Relaxed structures from a DFT study of these cases:
- Ga on In's site with added H near the interface of amorphous HfO2 on amorphous In2O3
- Ga on In's site near the interface of amorphous HfO2 on amorphous In2O3

They can include metastable forms and reference structures, such as a clean host or a free molecule. Learned potentials proposed many of the starting structures, and made any amorphous part.

A periodic cell (GaHf40In51O158, charge +2), relaxed in r2SCAN:
250
Lattice="11 0 0 0 11 0 0 0 26.2338" pbc="T T T"
O 7.788 3.683 0.005
O 10.871 9.51 0.014
Hf 7.716 8.121 0.246
O 9.545 7.158 0.272
O 5.8 9.404 0.345
Hf 5.749 5.386 0.353
O 10.989 4.586 0.46
In 1.869 5.65 0.507
O 4.011 6.328 0.497
O 1.051 0.861 0.572
In 9.81 0.242 0.653
O 7.722 0.899 0.756
O 2.731 3.66 1.002
O 2.736 9.73 1.087
In 4.116 8.223 1.281
In 5.738 0.293 1.443
In 0.769 2.902 1.407
O 3.808 1.269 1.632
O 6.706 6.993 1.627
O 8.671 9.365 1.68
O 9.911 1.99 1.933
In 10.81 8.309 1.858
O 1.665 7.259 2.006
In 7.929 2.853 2.074
O 5.662 4.524 2.147
In 2.136 0.171 2.464
O 6.143 1.954 2.699
In 4.252 3.037 2.743
O 1.068 4.789 2.932
O 0.258 10.16 3.066
O 8.273 4.652 3.195
O 1.387 1.969 3.3
O 4.342 7.488 3.307
In 7.555 9.213 3.379
O 5.685 10.196 3.373
In 6.492 5.951 3.468
In 10.191 5.349 3.603
O 10.107 7.467 3.716
In 2.438 6.423 3.752
In 10.335 1.462 3.966
O 8.304 1.974 4.146
O 3.586 4.502 4.202
O 7.203 7.589 4.53
O 2.757 10.571 4.529
In 6.412 0.958 4.645
O 4.421 1.992 4.721
In 1.656 3.607 4.659
O 10.498 3.464 4.841
In 4.298 9.042 4.781
In 0.849 9.571 5.015
O 7.951 10.41 5.036
O 2.304 8.036 5.227
In 8.305 3.659 5.441
O 6.426 5.046 5.433
O 1.414 5.587 5.593
In 9.006 7.57 5.632
O 10.798 0.466 5.719
O 9.277 5.548 5.692
In 4.854 3.706 5.892
In 3.28 0.861 6.181
O 6.767 2.429 6.279
O 1.926 2.555 6.439
O 5.192 10.749 6.383
O 10.422 8.897 6.485
O 4.665 7.946 6.57
In 9.064 10.568 6.728
In 10.87 4.919 6.931
In 2.728 6.734 6.976
In 6.073 6.429 7.073
O 7.58 8.005 7.244
O 4.301 5.2 7.356
In 0.414 1.633 7.535
O 4.278 2.322 7.546
O 9.762 3.149 7.501
O 2.007 10.897 7.682
In 6.098 1.355 7.941
In 5.693 9.357 8.001
O 1.658 4.984 8.159
O 10.26 6.46 8.229
O 7.511 10.766 8.275
O 10.252 0.132 8.403
O 7.445 5.375 8.528
In 0.559 9.319 8.538
In 3.044 3.595 8.608
O 1.825 7.698 8.566
In 8.521 7.26 8.942
O 5.546 7.657 9.186
O 4.888 0.112 9.341
In 8.794 3.614 9.344
O 1.547 2.179 9.386
O 6.739 2.662 9.485
In 2.761 0.373 9.685
In 0.811 6.083 9.681
O 9.745 8.887 9.671
In 6.111 4.779 9.977
In 8.828 10.932 9.994
O 10.463 4.506 10.179
O 4.292 3.884 10.288
O 1.438 9.979 10.438
O 9.406 1.909 10.617
In 5.322 1.776 10.931
O 7.14 8.763 10.901
O 7.928 7.5 11.027
In 0.386 2.861 11.107
Ga 5.354 7.844 11.103
O 7.782 4.356 11.31
O 3.529 7.345 11.266
O 0.539 7.13 11.44
O 3.438 1.279 11.482
O 1.764 4.655 11.541
O 5.748 6.051 11.622
In 9.823 8.336 11.764
In 2.018 8.616 11.87
O 6.879 0.967 11.978
In 3.708 5.326 12.003
O 8.993 10.291 11.994
In 8.272 2.605 12.388
In 7.616 5.919 12.731
O 0.833 1.562 12.805
O 10.191 3.692 12.898
In 0.201 5.491 12.858
O 5.62 8.645 12.939
O 4.516 3.604 13.075
In 7.08 10.156 13.138
In 2.863 2.341 13.204
O 9.445 6.82 13.251
O 0.212 9.053 13.278
In 10.311 10.914 13.491
O 3.068 9.098 13.561
O 9.187 1.577 14.002
O 7.115 3.337 14.102
O 3.942 6.047 14.106
O 1.576 3.891 14.208
O 6.673 5.925 14.541
O 3.58 1.023 14.632
Hf 0.037 2.648 14.604
O 8.775 9.369 14.553
O 0.715 6.388 14.699
Hf 4.464 8.09 14.653
Hf 5.383 4.25 14.82
In 2.178 10.452 14.825
O 6.82 0.317 15.016
Hf 10.418 7.998 15.124
O 0.429 0.549 15.196
Hf 2.394 5.501 15.504
Hf 7.887 2.168 15.621
O 9.581 3.613 15.641
O 6.221 8.431 15.588
O 1.159 8.824 15.7
O 3.556 3.844 15.89
O 3.832 9.735 16.065
Hf 4.875 0.61 16.188
O 5.861 2.584 16.249
O 9.138 6.496 16.183
O 3.316 7.186 16.265
Hf 7.097 6.828 16.418
Hf 8.024 10.015 16.414
O 9.086 0.773 16.567
O 0.839 2.495 16.601
O 5.666 5.342 16.692
O 9.927 9.192 16.846
Hf 9.33 4.731 17.284
Hf 0.052 0.819 17.418
O 1.736 5.068 17.35
Hf 2.268 8.54 17.358
O 6.256 10.741 17.427
O 7.99 3.211 17.486
O 3.603 1.159 17.61
Hf 2.537 3.13 17.651
O 7.648 8.373 17.675
O 1.418 10.403 17.878
Hf 6.212 3.992 18.021
O 0.669 7.48 18.083
O 7.617 5.626 18.23
O 4.37 3.432 18.545
O 10.579 4.477 18.76
O 8.504 10.322 18.811
O 1.456 1.689 18.944
Hf 9.979 8.631 18.853
O 10.022 1.599 19.033
Hf 6.565 9.689 19.098
O 3.149 9.075 19.165
Hf 1.187 5.84 19.343
Hf 2.89 0.165 19.378
O 5.8 7.874 19.374
O 3.118 6.303 19.54
O 2.103 3.908 19.623
O 8.993 7.262 19.873
O 4.951 10.749 19.878
Hf 0.198 2.955 20.137
O 6.1 4.481 20.075
Hf 7.108 6.422 20.214
O 10.515 9.953 20.262
Hf 8.923 0.591 20.433
Hf 4.072 3.674 20.524
Hf 3.998 7.698 20.49
O 7.195 1.809 20.596
O 0.435 7.466 20.576
O 3.643 1.707 20.781
O 7.175 10.25 21.05
O 0.26 4.929 21.164
O 1.922 10.762 21.216
O 8.415 5.145 21.256
O 9.565 2.492 21.358
Hf 5.609 0.783 21.518
O 5.446 6.67 21.477
Hf 0.835 9.111 21.731
Hf 7.438 3.502 21.839
Hf 9.876 6.545 21.831
O 1.074 2.482 21.987
O 3.176 4.725 21.97
O 7.781 7.582 22.008
O 2.751 8.098 22.016
O 5.358 2.859 22.138
O 9.309 0.133 22.386
O 9.996 8.531 22.628
O 4.259 10.935 22.737
Hf 2.47 1.087 22.818
Hf 8.036 9.564 22.898
Hf 1.307 4.456 23.003
O 0.685 6.491 23.14
O 6.436 4.812 23.173
Hf 10.218 1.799 23.3
Hf 6.417 6.836 23.364
O 6.786 0.342 23.547
O 8.195 2.809 23.538
Hf 4.423 4.41 23.618
O 6.138 8.865 23.631
O 0.812 0.614 23.838
O 2.991 2.833 23.812
O 1.139 9.056 23.821
O 9.277 6.267 23.897
O 4.5 6.463 23.893
O 10.761 3.665 24.02
Hf 2.592 7.325 23.98
O 2.481 5.228 24.51
Hf 5.015 10.315 24.545
Hf 10.463 7.878 24.682
O 8.577 9.004 24.802
O 3.146 0.457 24.859
O 3.502 8.915 24.946
O 9.349 1.156 25.047
Hf 7.412 1.778 25.111
In 9.419 4.757 25.353
O 6.885 6.586 25.368
O 5.026 3.846 25.481
Hf 1.745 10.156 25.525
O 5.489 1.087 25.634
O 1.261 7.338 25.594
In 3.575 2.245 25.891

A periodic cell (GaHf40In51O158, charge +2), relaxed in r2SCAN:
250
Lattice="11 0 0 0 11 0 0 0 26.2338" pbc="T T T"
O 10.877 9.512 0.025
Hf 7.71 8.165 0.248
Hf 5.52 5.53 0.304
O 9.518 7.184 0.294
O 5.837 9.492 0.262
O 10.971 4.581 0.416
In 9.834 0.254 0.639
O 1.076 0.856 0.557
O 3.833 6.492 0.554
O 7.743 0.875 0.745
In 1.763 5.721 0.667
O 2.726 3.7 0.989
O 2.796 9.716 1.124
In 5.752 0.361 1.406
In 0.772 2.91 1.371
In 4.316 8.328 1.429
O 3.808 1.301 1.605
O 6.458 7.236 1.663
O 8.646 9.35 1.72
O 9.912 2.007 1.891
In 10.699 8.379 1.93
In 7.943 2.89 2.026
O 5.597 4.631 2.068
O 1.492 7.331 2.11
In 2.143 0.188 2.461
O 6.132 2.04 2.658
In 4.227 3.097 2.694
O 1.039 4.829 2.872
O 8.297 4.777 2.92
O 0.192 10.255 3.07
O 1.383 2 3.266
O 5.644 10.203 3.264
In 6.554 5.928 3.416
O 4.24 7.556 3.414
In 7.476 9.174 3.398
In 10.155 5.383 3.58
In 2.375 6.505 3.791
O 10.041 7.514 3.793
In 10.316 1.48 3.912
O 8.278 2.042 4.118
O 3.551 4.522 4.168
O 2.678 10.607 4.509
In 6.372 0.974 4.599
In 1.626 3.647 4.612
O 7.158 7.544 4.552
O 4.391 1.991 4.673
O 10.481 3.485 4.787
In 4.223 9.078 4.872
In 0.783 9.63 5.02
O 7.874 10.438 5.016
O 2.245 8.108 5.314
O 6.444 4.947 5.372
O 1.345 5.634 5.537
In 8.313 3.575 5.567
O 9.196 5.522 5.618
O 10.721 0.535 5.702
In 8.979 7.56 5.712
In 4.819 3.678 5.844
In 3.243 0.893 6.145
O 5.079 10.645 6.216
O 6.72 2.333 6.295
O 1.918 2.625 6.412
O 10.364 8.976 6.488
O 4.635 7.88 6.673
In 8.99 10.636 6.71
In 10.801 4.993 6.881
In 6.081 6.338 7.001
In 2.67 6.753 6.983
O 4.217 5.185 7.223
O 7.521 8.004 7.196
O 9.702 3.208 7.441
In 0.372 1.706 7.474
O 4.233 2.293 7.572
O 1.921 10.959 7.609
In 5.745 9.37 7.845
In 6.071 1.453 8.091
O 1.554 5.07 8.12
O 10.003 6.495 8.166
O 7.461 10.812 8.283
O 10.199 0.227 8.368
In 3 3.693 8.536
O 1.7 7.756 8.526
In 0.447 9.386 8.499
O 7.259 5.388 8.58
In 8.244 7.317 9.086
O 4.782 10.936 9.185
O 1.508 2.268 9.341
In 8.78 3.689 9.333
O 5.997 7.934 9.315
O 6.902 2.699 9.458
In 2.658 0.469 9.57
In 0.592 6.214 9.562
O 9.651 8.947 9.64
In 8.859 0.012 10.009
In 6.076 4.561 10.141
O 4.082 4.319 10.162
O 10.459 4.55 10.157
O 1.392 10.034 10.382
O 9.476 1.941 10.645
Ga 5.399 7.811 11.033
In 0.382 2.928 11.112
In 5.259 0.235 11.224
O 8.082 7.33 11.165
O 3.56 7.422 11.187
O 3.468 1.146 11.416
O 7.803 4.323 11.36
O 0.583 7.095 11.431
O 1.776 4.515 11.744
O 5.751 6.093 11.703
In 9.823 8.275 11.751
In 2.021 8.652 11.785
O 7.033 0.877 11.922
In 3.671 5.416 11.979
O 5.817 9.36 11.981
O 9.06 10.237 11.982
In 8.265 2.576 12.378
In 7.726 5.958 12.684
O 0.909 1.584 12.79
O 10.208 3.705 12.934
In 0.249 5.499 12.925
In 2.926 2.369 13.078
O 4.473 3.713 13.088
O 0.329 9.08 13.227
In 7.312 10.229 13.286
O 9.567 6.864 13.422
In 10.46 10.946 13.388
O 3.181 9.102 13.486
O 9.258 1.532 13.987
O 7.043 3.044 14.075
O 3.876 6.137 14.126
O 1.603 3.878 14.312
O 3.7 0.997 14.531
O 6.94 5.535 14.548
Hf 0.08 2.646 14.611
O 6.308 7.73 14.642
O 8.893 9.402 14.614
Hf 5.443 4.108 14.8
O 0.816 6.403 14.761
Hf 4.259 8.095 14.809
In 2.23 10.477 14.761
O 6.114 9.191 14.851
O 6.965 0.405 15.103
Hf 10.463 7.962 15.142
O 0.515 0.564 15.197
Hf 2.448 5.432 15.527
Hf 7.965 2.152 15.649
O 9.606 3.588 15.657
O 1.192 8.886 15.719
O 3.603 3.777 15.925
Hf 4.915 0.644 16.197
O 9.225 6.412 16.228
O 3.776 9.741 16.159
O 5.899 2.568 16.301
Hf 7.2 6.646 16.317
O 3.341 7.176 16.375
Hf 8.104 10.047 16.46
O 9.206 0.764 16.619
O 0.862 2.526 16.641
O 5.68 5.301 16.655
O 9.847 8.959 16.931
O 7.108 8.395 17.235
Hf 9.387 4.674 17.328
Hf 0.118 0.847 17.441
O 1.815 5.051 17.403
Hf 2.279 8.581 17.41
O 8.024 3.181 17.537
O 6.295 10.859 17.453
O 3.571 1.112 17.581
Hf 2.584 3.109 17.674
Hf 6.236 3.977 18.02
O 0.768 7.426 18.113
O 1.292 10.314 18.059
O 7.643 5.614 18.196
O 4.421 3.363 18.574
O 10.642 4.45 18.796
O 8.501 10.139 18.765
O 10.055 1.556 19.043
O 1.498 1.673 18.971
Hf 10.182 8.617 18.955
Hf 6.517 9.678 19.055
O 3.211 9.056 19.201
Hf 2.913 0.153 19.435
Hf 1.267 5.803 19.37
O 5.846 7.861 19.447
O 3.192 6.262 19.623
O 2.153 3.879 19.653
O 8.986 7.305 19.777
O 4.974 10.762 19.878
O 6.134 4.49 20.077
Hf 0.233 2.93 20.157
Hf 7.138 6.42 20.231
Hf 8.933 0.537 20.416
O 10.506 9.987 20.378
Hf 4.111 3.658 20.543
O 7.215 1.789 20.578
O 0.438 7.508 20.585
Hf 4.043 7.674 20.57
O 3.651 1.69 20.811
O 7.194 10.221 21.007
O 0.312 4.94 21.174
O 8.472 5.138 21.24
O 1.957 10.726 21.237
O 9.584 2.466 21.335
Hf 5.649 0.767 21.542
O 5.486 6.649 21.555
Hf 7.483 3.481 21.809
Hf 0.867 9.113 21.821
Hf 9.898 6.547 21.859
O 1.099 2.474 21.997
O 3.215 4.715 21.984
O 7.83 7.562 21.986
O 5.397 2.843 22.133
O 2.762 8.039 22.08
O 9.269 0.143 22.383
O 10.009 8.535 22.672
O 4.264 10.911 22.723
Hf 2.501 1.076 22.834
Hf 8.033 9.557 22.883
Hf 1.329 4.455 23.02
O 6.492 4.778 23.178
O 0.632 6.472 23.189
Hf 10.238 1.776 23.28
Hf 6.537 6.787 23.418
O 6.777 0.306 23.491
O 8.217 2.76 23.495
Hf 4.462 4.403 23.616
O 6.156 8.82 23.616
O 0.821 0.565 23.787
O 3.02 2.823 23.819
O 9.191 6.278 23.896
O 1.162 9.018 23.877
O 10.76 3.653 23.994
O 4.612 6.421 24.052
Hf 2.635 7.298 24.069
O 2.514 5.229 24.484
Hf 5.038 10.3 24.538
Hf 10.46 7.875 24.722
O 8.557 9.011 24.807
O 3.153 0.442 24.865
O 3.531 8.916 24.943
O 9.379 1.114 25.017
Hf 7.45 1.767 25.099
In 9.403 4.73 25.316
O 4.998 3.89 25.509
O 6.915 6.557 25.457
O 5.506 1.127 25.58
O 1.253 7.32 25.623
Hf 1.792 10.12 25.579
In 3.574 2.256 25.883
O 7.865 3.564 26.16

A periodic cell (GaHf40In51O158, charge +1, net moment 1 μB), relaxed in r2SCAN:
250
Lattice="11 0 0 0 11 0 0 0 26.2338" pbc="T T T"
O 10.88 9.497 0.011
Hf 7.722 8.146 0.201
Hf 5.608 5.463 0.32
O 9.526 7.148 0.25
O 5.838 9.465 0.269
O 0 4.577 0.424
In 1.824 5.695 0.532
O 3.918 6.433 0.532
In 9.839 0.245 0.619
O 1.071 0.831 0.579
O 7.735 0.884 0.743
O 2.729 3.68 0.997
O 2.789 9.669 1.119
In 5.735 0.344 1.394
In 0.775 2.912 1.427
In 4.315 8.285 1.398
O 3.786 1.268 1.6
O 6.543 7.172 1.647
O 8.667 9.335 1.667
O 9.916 1.986 1.897
In 10.727 8.315 1.883
In 7.94 2.855 2.055
O 5.608 4.584 2.099
O 1.51 7.224 2.062
In 2.131 0.139 2.462
O 6.112 2.008 2.657
In 4.201 3.057 2.702
O 1.035 4.742 2.929
O 8.272 4.681 3.134
O 0.209 10.161 3.081
O 5.62 10.164 3.237
O 1.379 1.94 3.303
In 7.468 9.154 3.314
In 6.502 5.924 3.438
O 4.279 7.49 3.384
In 10.187 5.327 3.66
O 10.011 7.439 3.727
In 2.387 6.413 3.757
In 10.304 1.397 3.917
O 8.268 1.944 4.101
O 3.522 4.5 4.183
O 7.113 7.567 4.522
O 2.677 10.539 4.522
In 6.352 0.926 4.578
O 4.351 1.975 4.657
In 1.59 3.585 4.679
O 10.437 3.4 4.778
In 4.252 9.032 4.853
In 0.796 9.544 5.043
O 7.885 10.371 4.952
O 2.266 8.009 5.247
O 6.439 4.984 5.393
In 8.326 3.585 5.477
O 1.288 5.554 5.602
In 8.927 7.526 5.606
O 10.72 0.435 5.706
In 4.818 3.689 5.814
O 9.284 5.508 5.773
In 3.205 0.846 6.148
O 6.714 2.385 6.217
O 5.09 10.659 6.188
O 1.84 2.548 6.467
O 10.342 8.85 6.482
O 4.64 7.902 6.68
In 8.987 10.535 6.665
In 2.661 6.696 6.954
In 10.823 4.913 7.093
In 6.056 6.325 7.057
O 4.228 5.184 7.238
O 7.595 7.827 7.223
In 0.317 1.581 7.531
O 4.228 2.318 7.456
O 9.648 3.109 7.452
O 1.881 10.895 7.64
In 6.028 1.379 7.887
In 5.678 9.347 7.944
O 7.401 10.757 8.085
O 1.627 5.005 8.196
O 10.111 0.106 8.405
O 1.602 7.689 8.41
In 2.982 3.545 8.554
O 7.264 5.216 8.597
O 10.147 6.257 8.607
In 0.378 9.304 8.583
O 4.703 10.995 9.039
In 8.281 7.166 9.11
In 8.628 3.515 9.323
O 5.956 7.793 9.3
O 1.461 2.154 9.375
In 2.639 0.331 9.643
O 6.633 2.439 9.592
O 9.545 8.847 9.667
In 1.132 6.12 9.877
O 10.361 4.498 9.955
In 8.627 10.827 9.984
O 4.041 4.118 10.215
In 5.982 4.622 10.164
O 1.36 9.914 10.439
O 9.312 1.885 10.621
In 5.562 0.851 10.872
O 2.91 7.012 10.918
O 6.7 10.024 10.864
In 0.298 2.879 11.076
Ga 6.096 8.086 11.145
O 7.889 7.351 11.203
O 7.716 4.351 11.345
O 3.578 1.129 11.354
O 1.588 4.588 11.547
O 0.279 7.088 11.49
O 5.625 6.173 11.623
In 9.651 8.306 11.832
In 1.912 8.516 11.894
In 3.617 5.376 11.968
O 9.047 10.332 12.024
In 8.24 2.66 12.437
O 6.718 1.239 12.497
O 0.913 1.595 12.756
O 10.168 3.68 12.841
In 7.536 5.926 12.798
In 0.113 5.508 12.942
In 2.986 2.262 13.026
O 5.867 8.62 12.977
O 4.463 3.694 13.098
In 7.173 10.292 13.195
O 0.219 9.045 13.289
O 9.378 6.832 13.447
O 3.181 8.981 13.473
In 10.388 10.95 13.461
O 9.226 1.604 14.018
O 3.844 6.076 14.066
O 7.212 3.607 14.211
O 1.561 3.951 14.217
O 6.423 6.163 14.543
O 3.633 1 14.556
Hf 0.114 2.651 14.594
Hf 4.609 8.002 14.613
O 8.81 9.442 14.595
In 2.263 10.387 14.727
Hf 5.344 4.305 14.829
O 0.694 6.42 14.752
O 6.873 0.37 15.119
Hf 10.412 8.035 15.13
O 0.527 0.547 15.153
Hf 2.379 5.526 15.496
Hf 7.925 2.221 15.614
O 9.676 3.647 15.647
O 6.274 8.517 15.692
O 1.2 8.839 15.683
O 3.561 3.875 15.907
O 3.87 9.74 16.024
Hf 4.903 0.608 16.168
O 5.88 2.611 16.235
O 9.118 6.523 16.218
O 3.391 7.187 16.261
Hf 7.105 6.872 16.473
Hf 8.052 10.068 16.46
O 9.135 0.823 16.573
O 0.888 2.482 16.589
O 5.7 5.348 16.719
O 9.978 9.252 16.865
Hf 9.366 4.75 17.279
Hf 2.317 8.55 17.321
Hf 0.099 0.806 17.394
O 1.748 5.084 17.365
O 8.032 3.228 17.476
O 6.246 10.747 17.468
O 3.636 1.165 17.596
Hf 2.564 3.142 17.642
O 7.733 8.384 17.739
O 1.47 10.404 17.88
Hf 6.24 3.984 18.019
O 0.701 7.5 18.085
O 7.637 5.623 18.257
O 4.394 3.437 18.545
O 10.602 4.484 18.766
Hf 9.985 8.63 18.839
O 8.506 10.362 18.8
O 1.49 1.692 18.937
O 10.07 1.588 19.026
Hf 6.577 9.687 19.112
O 3.181 9.058 19.153
Hf 1.214 5.851 19.339
Hf 2.916 0.162 19.359
O 5.822 7.856 19.364
O 2.123 3.91 19.623
O 3.153 6.279 19.569
O 9.038 7.236 19.882
O 4.957 10.727 19.902
Hf 0.228 2.955 20.122
O 6.118 4.479 20.085
Hf 7.133 6.419 20.212
O 10.518 9.942 20.255
Hf 8.943 0.605 20.413
Hf 4.083 3.679 20.517
Hf 4.022 7.696 20.491
O 7.202 1.808 20.579
O 0.475 7.465 20.591
O 3.666 1.712 20.769
O 7.191 10.25 21.046
O 0.283 4.937 21.167
O 1.941 10.759 21.201
O 9.578 2.502 21.334
O 8.429 5.146 21.271
Hf 5.619 0.786 21.52
O 5.471 6.676 21.5
Hf 0.855 9.115 21.728
Hf 7.45 3.498 21.823
Hf 9.897 6.546 21.823
O 1.09 2.487 21.979
O 3.192 4.727 21.978
O 7.801 7.596 21.991
O 2.776 8.082 22.026
O 5.37 2.859 22.141
O 9.321 0.138 22.366
O 10.014 8.537 22.627
O 4.262 10.94 22.729
Hf 2.471 1.075 22.814
Hf 8.048 9.57 22.877
Hf 1.315 4.46 23.005
O 6.459 4.795 23.184
O 0.667 6.486 23.173
Hf 10.231 1.8 23.277
Hf 6.474 6.815 23.368
O 6.791 0.328 23.52
O 8.205 2.787 23.511
Hf 4.441 4.399 23.607
O 6.165 8.844 23.636
O 0.812 0.612 23.81
O 3 2.824 23.813
O 1.162 9.053 23.815
O 9.238 6.284 23.886
O 10.756 3.671 24
O 4.554 6.441 23.954
Hf 2.627 7.321 23.988
O 2.491 5.235 24.506
Hf 5.034 10.315 24.53
Hf 10.479 7.881 24.669
O 8.594 9.023 24.793
O 3.14 0.432 24.867
O 3.534 8.914 24.912
O 9.365 1.138 25.019
Hf 7.437 1.78 25.101
In 9.416 4.764 25.338
O 6.894 6.564 25.406
O 4.992 3.878 25.498
O 5.492 1.128 25.59
O 1.286 7.381 25.593
Hf 1.792 10.087 25.563
In 3.548 2.241 25.876
O 7.841 3.62 26.204

A periodic cell (GaHf40In51O158, charge +1, net moment 1 μB), relaxed in r2SCAN:
250
Lattice="11 0 0 0 11 0 0 0 26.2338" pbc="T T T"
O 10.894 9.504 0.026
Hf 7.712 8.169 0.221
Hf 5.495 5.547 0.277
O 9.518 7.18 0.285
O 5.844 9.502 0.252
O 10.96 4.579 0.429
O 3.819 6.518 0.548
In 9.836 0.244 0.622
O 1.076 0.849 0.561
O 7.74 0.876 0.735
In 1.757 5.722 0.676
O 2.711 3.704 0.989
O 2.799 9.703 1.129
In 5.733 0.376 1.381
In 0.764 2.905 1.389
In 4.332 8.334 1.462
O 3.784 1.301 1.589
O 6.448 7.261 1.657
O 8.657 9.355 1.689
O 9.911 1.989 1.883
In 10.7 8.367 1.92
In 7.94 2.872 2.017
O 5.55 4.657 2.052
O 1.487 7.311 2.135
In 2.135 0.172 2.464
O 6.104 2.057 2.631
In 4.192 3.102 2.683
O 1.024 4.802 2.891
O 8.242 4.721 3.036
O 0.191 10.226 3.092
O 5.609 10.191 3.216
O 1.372 1.977 3.281
In 7.451 9.178 3.339
In 6.485 5.946 3.417
O 4.233 7.53 3.442
In 10.143 5.352 3.594
In 2.348 6.48 3.831
O 10.01 7.47 3.752
In 10.295 1.424 3.905
O 8.255 1.982 4.077
O 3.5 4.526 4.176
O 7.132 7.567 4.513
O 2.67 10.566 4.509
In 6.334 0.958 4.554
O 4.339 1.999 4.638
O 10.43 3.439 4.746
In 1.576 3.62 4.651
In 4.222 9.058 4.903
O 7.87 10.418 4.954
In 0.787 9.607 5.059
O 6.398 5.002 5.375
O 2.233 8.067 5.36
In 8.292 3.589 5.466
O 1.289 5.595 5.584
In 8.946 7.538 5.641
O 10.701 0.483 5.704
O 9.213 5.503 5.669
In 4.782 3.715 5.807
In 3.193 0.879 6.134
O 6.686 2.399 6.201
O 5.079 10.683 6.18
O 1.822 2.562 6.438
O 10.356 8.9 6.492
O 4.62 7.917 6.707
In 8.98 10.57 6.668
In 10.752 4.934 6.99
In 2.628 6.721 7.044
In 6.039 6.342 7.054
O 7.558 7.886 7.189
O 4.198 5.201 7.254
O 9.622 3.113 7.427
In 0.313 1.595 7.533
O 4.205 2.343 7.457
O 1.878 10.887 7.612
In 6.011 1.394 7.87
In 5.708 9.36 7.926
O 1.55 5.003 8.147
O 7.402 10.788 8.086
O 10.113 6.465 8.291
O 10.121 0.105 8.408
In 2.949 3.59 8.539
O 7.273 5.211 8.576
In 0.381 9.267 8.577
O 1.718 7.668 8.669
O 4.709 0.001 9.022
In 8.304 7.176 9.046
In 8.639 3.482 9.327
O 5.978 7.778 9.251
O 1.475 2.164 9.365
In 2.653 0.355 9.608
O 6.619 2.456 9.578
In 0.669 6.006 9.743
O 9.569 8.849 9.697
O 10.352 4.359 10.043
In 8.644 10.817 10.001
In 5.989 4.605 10.13
O 4.029 4.157 10.191
O 1.33 9.991 10.421
O 9.271 1.83 10.645
O 6.704 10.015 10.828
In 5.58 0.845 10.853
O 3.325 7.362 10.955
In 0.305 2.838 11.102
Ga 6.087 8.084 11.082
O 7.896 7.333 11.162
O 3.6 1.149 11.332
O 7.679 4.326 11.381
O 1.604 4.71 11.502
O 0.409 7.126 11.466
O 5.598 6.175 11.569
In 9.673 8.277 11.821
In 3.596 5.376 11.92
In 1.903 8.633 11.867
O 9.025 10.285 12.06
O 6.709 1.218 12.503
In 8.256 2.633 12.457
O 0.961 1.59 12.769
In 7.514 5.942 12.761
O 10.196 3.664 12.891
In 0.155 5.497 12.943
O 5.853 8.59 12.911
In 3.032 2.246 13.03
O 4.476 3.725 13.109
In 7.145 10.26 13.186
O 0.231 9.01 13.296
O 9.402 6.792 13.394
O 3.188 9.089 13.436
In 10.322 10.865 13.56
O 3.645 6.218 13.912
O 9.256 1.578 14.038
O 1.605 3.934 14.187
O 7.258 3.498 14.258
O 6.34 6.064 14.478
Hf 4.568 8.011 14.538
O 3.676 1 14.574
Hf 0.148 2.634 14.58
O 8.858 9.397 14.617
In 2.265 10.409 14.745
Hf 5.415 4.178 14.847
O 0.656 6.343 14.818
O 6.915 0.31 15.121
O 0.534 0.529 15.173
Hf 10.424 7.974 15.16
Hf 2.41 5.5 15.465
O 6.29 8.472 15.541
Hf 7.978 2.139 15.662
O 9.709 3.572 15.697
O 1.212 8.822 15.696
O 3.598 3.856 15.889
O 3.873 9.714 16.029
Hf 4.934 0.576 16.185
O 9.055 6.451 16.161
O 3.453 7.15 16.238
O 5.914 2.54 16.265
Hf 7.066 6.832 16.422
Hf 8.06 9.976 16.478
O 9.185 0.72 16.601
O 0.959 2.468 16.574
O 5.741 5.265 16.703
O 9.919 9.023 16.919
Hf 9.363 4.727 17.283
Hf 2.391 8.532 17.303
Hf 0.147 0.822 17.413
O 1.821 5.066 17.367
O 8.063 3.178 17.514
O 6.29 10.751 17.48
O 3.639 1.114 17.596
Hf 2.607 3.128 17.64
O 7.505 8.341 17.69
O 1.417 10.34 17.937
Hf 6.284 3.947 18.054
O 0.805 7.458 18.086
O 7.645 5.601 18.27
O 4.435 3.388 18.552
O 10.638 4.476 18.743
O 8.564 10.243 18.822
O 1.514 1.673 18.941
Hf 10.174 8.615 18.939
O 10.085 1.576 19.02
Hf 6.595 9.661 19.122
O 3.22 9.024 19.16
Hf 1.271 5.823 19.326
Hf 2.938 0.133 19.381
O 5.824 7.861 19.482
O 2.153 3.885 19.618
O 3.206 6.238 19.612
O 9.066 7.262 19.856
O 4.977 10.73 19.899
Hf 0.246 2.948 20.118
O 6.138 4.476 20.099
Hf 7.154 6.419 20.222
O 10.574 9.986 20.34
Hf 8.967 0.572 20.41
Hf 4.108 3.667 20.522
O 7.227 1.8 20.567
O 0.49 7.513 20.571
Hf 4.038 7.665 20.557
O 3.675 1.698 20.783
O 7.211 10.248 21.047
O 0.314 4.95 21.145
O 1.997 10.722 21.222
O 9.604 2.49 21.324
O 8.459 5.148 21.273
Hf 5.646 0.776 21.521
O 5.485 6.626 21.564
Hf 7.478 3.488 21.817
Hf 9.915 6.556 21.83
Hf 0.894 9.114 21.801
O 1.112 2.482 21.971
O 3.216 4.716 21.973
O 7.825 7.592 21.983
O 5.398 2.849 22.134
O 2.787 8.044 22.092
O 9.311 0.143 22.373
O 10.027 8.539 22.654
O 4.287 10.93 22.728
Hf 2.509 1.078 22.809
Hf 8.055 9.568 22.886
Hf 1.334 4.465 22.996
O 6.5 4.768 23.207
O 0.65 6.477 23.176
Hf 10.255 1.786 23.267
Hf 6.543 6.786 23.4
O 6.805 0.308 23.514
O 8.235 2.763 23.493
Hf 4.465 4.399 23.603
O 6.177 8.819 23.639
O 0.835 0.575 23.772
O 3.026 2.822 23.807
O 9.201 6.289 23.889
O 1.171 9.019 23.876
O 10.775 3.662 23.988
O 4.623 6.415 24.072
Hf 2.646 7.296 24.071
O 2.518 5.225 24.471
Hf 5.05 10.304 24.537
Hf 10.472 7.875 24.707
O 8.59 9.027 24.809
O 3.156 0.442 24.861
O 3.539 8.921 24.938
O 9.393 1.119 25.009
Hf 7.46 1.763 25.088
In 9.408 4.736 25.305
O 4.98 3.896 25.508
O 6.921 6.556 25.452
O 5.503 1.144 25.57
O 1.254 7.311 25.622
Hf 1.806 10.116 25.575
In 3.559 2.26 25.87
O 7.877 3.567 26.163
